Relaxed structures from a DFT study of Re on Ga's site in GaN (P63mc)

They can include metastable forms and reference structures, such as a clean host or a free molecule. Learned potentials proposed many of the starting structures, and made any amorphous part.

A periodic cell (Ga77N78Re, charge +1, net moment 1 μB), relaxed in HSE06:
156
Lattice="11.1438 -2.7574 5.1846 -1.592 -8.2721 10.3692 6.3679 -5.5148 -10.3692" pbc="T T T"
N 7.961 -6.439 -8.417
Ga 6.367 -7.358 -7.773
N 6.367 -7.351 -5.826
N 9.547 -7.352 -5.824
N 12.72 -7.355 -5.826
N 4.781 -4.593 -5.837
Ga 6.375 -9.188 -5.191
Ga 4.776 -6.432 -5.189
Ga 7.957 -6.431 -5.188
Ga 11.129 -6.432 -5.181
N 6.377 -9.186 -3.236
N 9.553 -9.189 -3.231
N 12.735 -9.19 -3.231
N 15.917 -9.197 -3.232
N 4.776 -6.434 -3.236
N 7.961 -6.43 -3.236
N 11.143 -6.433 -3.23
N 3.186 -3.681 -3.235
N 6.368 -3.677 -3.235
Ga 4.777 -10.075 -2.622
Ga 7.965 -10.105 -2.594
Ga 11.144 -10.11 -2.593
Ga 14.319 -10.114 -2.588
Ga 9.551 -7.351 -2.594
Ga 12.728 -7.356 -2.585
Ga 15.914 -7.361 -2.599
Ga 6.371 -7.345 -2.6
Ga 4.779 -4.597 -2.596
Ga 7.959 -4.594 -2.596
N 6.433 -12.885 -0.649
N 4.775 -10.098 -0.648
N 7.961 -10.107 -0.637
N 11.145 -10.109 -0.638
N 14.328 -10.107 -0.639
N 6.369 -7.352 -0.645
N 9.552 -7.35 -0.64
N 12.736 -7.352 -0.636
N 3.184 -7.349 -0.642
N 4.781 -4.599 -0.642
N 7.959 -4.596 -0.641
N 11.144 -4.596 -0.64
N 3.196 -1.847 -0.645
Re 4.778 -12.031 -0.154
Ga 8.028 -11.925 0.023
Ga 11.158 -11.945 0.001
Ga 14.326 -11.944 -0.006
Ga 6.389 -9.169 0.016
Ga 9.56 -9.183 0.001
Ga 12.735 -9.189 0.001
Ga 4.778 -6.433 -0.001
Ga 7.962 -6.432 -0.003
Ga 11.144 -6.434 0
Ga 14.329 -6.436 -0.005
Ga 3.192 -3.688 -0.002
Ga 6.369 -3.678 -0.003
Ga 9.551 -3.684 -0.011
Ga 1.613 -0.978 0.016
N 4.775 -11.944 1.887
N 14.32 -11.942 1.949
N 9.548 -14.704 1.952
N 7.964 -11.946 1.961
N 11.143 -11.947 1.955
N 3.181 -9.189 1.957
N 6.372 -9.19 1.957
N 9.551 -9.19 1.954
N 12.733 -9.189 1.954
N 1.591 -6.434 1.956
N 4.777 -6.435 1.952
N 7.958 -6.437 1.951
N 11.143 -6.433 1.955
N 3.185 -3.677 1.951
N 6.366 -3.676 1.952
N 9.548 -3.686 1.95
Ga 6.374 -12.876 2.586
Ga 9.558 -12.869 2.6
Ga 12.732 -12.862 2.592
Ga 4.777 -10.103 2.581
Ga 7.964 -10.105 2.602
Ga 11.143 -10.107 2.593
Ga 14.325 -10.102 2.587
Ga 6.367 -7.35 2.595
Ga 9.551 -7.353 2.592
Ga 12.736 -7.352 2.589
Ga 3.185 -7.348 2.594
Ga 1.594 -4.595 2.589
Ga 4.775 -4.597 2.591
Ga 7.951 -4.604 2.586
Ga 11.144 -4.599 2.587
Ga 3.189 -1.844 2.596
Ga 6.357 -1.84 2.588
N 14.263 -15.639 4.535
N 6.365 -12.863 4.534
N 12.734 -12.862 4.549
N 1.594 -10.111 4.548
N 4.777 -10.114 4.535
N 11.143 -10.106 4.548
N 3.187 -7.353 4.545
N 6.366 -7.356 4.547
N 9.551 -7.351 4.547
N 12.737 -7.35 4.545
N 1.595 -4.593 4.543
N 4.774 -4.596 4.544
N 7.949 -4.603 4.542
N 11.144 -4.588 4.546
N 9.551 -12.866 4.551
N 7.961 -10.108 4.55
Ga 12.669 -14.682 5.208
Ga 4.776 -11.947 5.183
Ga 7.958 -11.945 5.184
Ga 11.136 -11.938 5.189
Ga 14.308 -11.924 5.202
Ga 3.187 -9.192 5.18
Ga 6.366 -9.194 5.184
Ga 9.551 -9.189 5.189
Ga 12.733 -9.187 5.185
Ga 1.601 -6.429 5.174
Ga 4.777 -6.433 5.183
Ga 7.955 -6.445 5.187
Ga 11.143 -6.443 5.185
Ga 3.184 -3.676 5.184
Ga 6.359 -3.679 5.186
Ga 9.531 -3.732 5.201
N 12.73 -14.704 7.146
N 7.959 -11.947 7.139
N 11.143 -11.946 7.143
N 3.187 -9.191 7.135
N 6.369 -9.193 7.139
N 9.552 -9.191 7.145
N 1.606 -6.428 7.133
N 4.781 -6.432 7.137
N 7.962 -6.434 7.141
N 11.143 -6.434 7.139
Ga 0.036 -7.369 7.719
Ga 9.55 -12.867 7.774
Ga 12.733 -12.864 7.784
Ga 1.602 -10.119 7.768
Ga 4.778 -10.112 7.773
Ga 7.961 -10.109 7.779
Ga 11.143 -10.108 7.782
Ga 3.197 -7.355 7.771
Ga 6.369 -7.354 7.773
Ga 9.552 -7.354 7.781
N 4.777 -10.112 9.727
N 7.962 -10.109 9.743
N 11.144 -10.109 9.744
N 3.2 -7.356 9.727
N 6.372 -7.352 9.727
N 9.554 -7.354 9.742
Ga 11.145 -11.955 10.36
Ga 3.191 -9.194 10.369
Ga 6.362 -9.188 10.358
Ga 9.553 -9.19 10.372
N 11.147 -11.959 12.32
N 6.354 -9.185 12.317
N 9.552 -9.194 12.372
Ga 7.925 -10.126 12.904

A periodic cell (Ga77N78Re), relaxed in HSE06:
156
Lattice="11.1438 -2.7574 5.1846 -1.592 -8.2721 10.3692 6.3679 -5.5148 -10.3692" pbc="T T T"
N 7.961 -6.442 -8.41
Ga 6.367 -7.353 -7.776
N 6.366 -7.352 -5.824
N 9.546 -7.357 -5.822
N 12.713 -7.358 -5.827
N 4.776 -4.598 -5.831
Ga 6.376 -9.188 -5.191
Ga 4.775 -6.432 -5.19
Ga 7.957 -6.431 -5.191
Ga 11.131 -6.436 -5.183
N 6.383 -9.184 -3.242
N 9.553 -9.192 -3.229
N 12.735 -9.193 -3.231
N 15.915 -9.199 -3.225
N 4.776 -6.437 -3.233
N 7.963 -6.431 -3.235
N 11.142 -6.436 -3.23
N 3.186 -3.684 -3.234
N 6.368 -3.679 -3.236
Ga 4.777 -10.068 -2.612
Ga 7.962 -10.112 -2.59
Ga 11.144 -10.112 -2.592
Ga 14.324 -10.112 -2.59
Ga 9.551 -7.354 -2.593
Ga 12.733 -7.356 -2.588
Ga 6.373 -7.347 -2.597
Ga 15.931 -7.347 -2.613
Ga 4.779 -4.599 -2.596
Ga 7.96 -4.594 -2.598
N 6.462 -12.922 -0.667
N 4.777 -10.007 -0.667
N 7.961 -10.113 -0.635
N 11.146 -10.112 -0.638
N 14.326 -10.11 -0.638
N 9.553 -7.354 -0.638
N 12.735 -7.355 -0.636
N 3.175 -7.333 -0.641
N 6.378 -7.337 -0.643
N 4.782 -4.6 -0.642
N 7.963 -4.592 -0.643
N 11.145 -4.599 -0.644
N 3.199 -1.857 -0.644
Re 4.776 -11.952 -0.207
Ga 8.001 -11.951 0.016
Ga 11.156 -11.949 0.002
Ga 14.326 -11.946 -0.005
Ga 3.165 -9.158 0.015
Ga 6.389 -9.16 0.015
Ga 9.555 -9.191 0.001
Ga 12.735 -9.191 0.001
Ga 4.779 -6.434 -0.002
Ga 7.967 -6.427 -0.001
Ga 11.145 -6.435 0.001
Ga 14.331 -6.439 -0.006
Ga 3.191 -3.688 -0.002
Ga 6.371 -3.678 -0.003
Ga 9.555 -3.682 -0.007
Ga 1.614 -0.955 0.014
N 4.775 -11.952 1.918
N 14.316 -11.94 1.944
N 9.55 -3.694 1.943
N 9.547 -14.707 1.951
N 7.967 -11.949 1.961
N 11.144 -11.95 1.957
N 3.18 -9.188 1.959
N 6.372 -9.189 1.96
N 9.552 -9.193 1.955
N 12.731 -9.19 1.954
N 1.589 -6.435 1.958
N 4.777 -6.436 1.953
N 7.959 -6.439 1.953
N 11.142 -6.435 1.956
N 3.186 -3.68 1.952
N 6.368 -3.679 1.952
Ga 6.356 -12.862 2.572
Ga 9.554 -12.871 2.597
Ga 12.736 -12.868 2.595
Ga 4.776 -10.127 2.572
Ga 7.961 -10.112 2.597
Ga 11.143 -10.111 2.594
Ga 14.324 -10.104 2.59
Ga 3.185 -7.352 2.594
Ga 6.367 -7.355 2.597
Ga 9.551 -7.355 2.593
Ga 12.735 -7.352 2.591
Ga 1.593 -4.595 2.59
Ga 4.776 -4.598 2.591
Ga 7.957 -4.604 2.591
Ga 11.144 -4.597 2.594
Ga 3.184 -1.842 2.595
Ga 6.36 -1.84 2.589
N 14.233 -15.678 4.518
N 6.368 -12.868 4.539
N 1.594 -10.113 4.545
N 4.776 -10.114 4.539
N 7.961 -10.111 4.55
N 11.142 -10.11 4.549
N 3.186 -7.355 4.545
N 6.365 -7.36 4.549
N 9.551 -7.356 4.548
N 12.733 -7.348 4.547
N 1.595 -4.596 4.542
N 4.773 -4.599 4.545
N 7.946 -4.615 4.544
N 9.552 -12.869 4.551
N 12.736 -12.869 4.551
N 11.143 -4.593 4.55
Ga 12.694 -14.708 5.2
Ga 4.775 -11.952 5.176
Ga 7.956 -11.95 5.182
Ga 11.141 -11.947 5.188
Ga 3.187 -9.195 5.179
Ga 6.364 -9.199 5.182
Ga 9.551 -9.193 5.188
Ga 12.728 -9.183 5.187
Ga 1.599 -6.432 5.178
Ga 4.776 -6.436 5.184
Ga 7.955 -6.447 5.188
Ga 11.141 -6.435 5.187
Ga 3.184 -3.679 5.186
Ga 6.363 -3.681 5.184
Ga 9.53 -3.71 5.2
N 12.727 -14.707 7.145
N 7.961 -11.947 7.139
N 11.143 -11.947 7.143
N 3.185 -9.193 7.135
N 6.37 -9.195 7.14
N 9.552 -9.192 7.144
N 1.608 -6.429 7.128
N 4.781 -6.434 7.136
N 7.963 -6.438 7.143
N 11.142 -6.436 7.142
Ga 9.551 -12.87 7.773
Ga 12.736 -12.869 7.779
Ga 1.597 -10.12 7.771
Ga 4.776 -10.115 7.772
Ga 7.963 -10.11 7.782
Ga 11.142 -10.11 7.784
Ga 0.039 -7.377 7.757
Ga 3.194 -7.355 7.773
Ga 6.37 -7.356 7.773
Ga 9.553 -7.356 7.784
N 4.779 -10.114 9.726
N 7.966 -10.108 9.743
N 11.142 -10.11 9.745
N 3.208 -7.358 9.727
N 6.374 -7.354 9.725
N 9.555 -7.358 9.745
Ga 11.145 -11.958 10.363
Ga 3.188 -9.196 10.366
Ga 6.364 -9.19 10.361
Ga 9.554 -9.192 10.394
N 11.146 -11.967 12.312
N 6.353 -9.186 12.311
N 9.553 -9.193 12.389
Ga 7.922 -10.133 12.942
